Relaxed surfaces of CdLi4B4 (P-3m1)

Miller indices refer to the conventional cell with roughly a = 3.0 Å, c = 13.9 Å. A slab's termination, or an adsorbate's site, needn't be the most stable one. Unless it was free, the lattice is the bulk crystal's, which may come from another functional.

A (0001) slab (4 B, 1 Cd and 4 Li atoms), relaxed in r2SCAN:
9
Lattice="3.0048 0 0 -1.5024 2.6023 0 0 0 25.6405" pbc="T T F"
Li 1.502 0.867 7.326
B 0 0 8.676
B 0 1.735 8.673
Li 1.502 0.867 10.141
Cd 0 0 12.82
Li 0 1.735 15.5
B 0 0 16.965
B 1.502 0.867 16.968
Li 0 1.735 18.314
